Relaxed crystal structures

NiSb2 (Pnnm), relaxed in PBE:
{"group": "Pnnm", "cell": {"a": 5.241, "b": 6.369, "c": 3.888}, "sites": [["Ni", "2a", 0, 0, 0], ["Sb", "4g", 0.2197, 0.3588, 0]]}

NiSb (P63/mmc), relaxed in PBE:
{"group": "P6_3/mmc", "cell": {"a": 3.974, "c": 5.162}, "sites": [["Ni", "2a", 0, 0, 0], ["Sb", "2c", "1/3", "2/3", 0.25]]}

MgTiNi2Sb2 (P-4m2), relaxed in PBE:
{"group": "P-4m2", "cell": {"a": 4.251, "c": 5.999}, "sites": [["Mg", "1a", 0, 0, 0], ["Ti", "1c", 0.5, 0.5, 0.5], ["Sb", "1b", 0.5, 0.5, 0], ["Sb", "1d", 0, 0, 0.5], ["Ni", "2g", 0, 0.5, 0.2662]]}

MgZrNi2Sb2 (P-4m2), relaxed in PBE:
{"group": "P-4m2", "cell": {"a": 4.334, "c": 6.117}, "sites": [["Mg", "1a", 0, 0, 0], ["Zr", "1c", 0.5, 0.5, 0.5], ["Sb", "1b", 0.5, 0.5, 0], ["Sb", "1d", 0, 0, 0.5], ["Ni", "2g", 0, 0.5, 0.2596]]}

ZrNiSb (Pnma), relaxed in PBE:
{"group": "Pnma", "cell": {"a": 6.768, "b": 4.182, "c": 7.664}, "sites": [["Zr", "4c", 0.0009, 0.25, 0.6934], ["Ni", "4c", 0.1821, 0.25, 0.0878], ["Sb", "4c", 0.7929, 0.25, 0.0931]]}
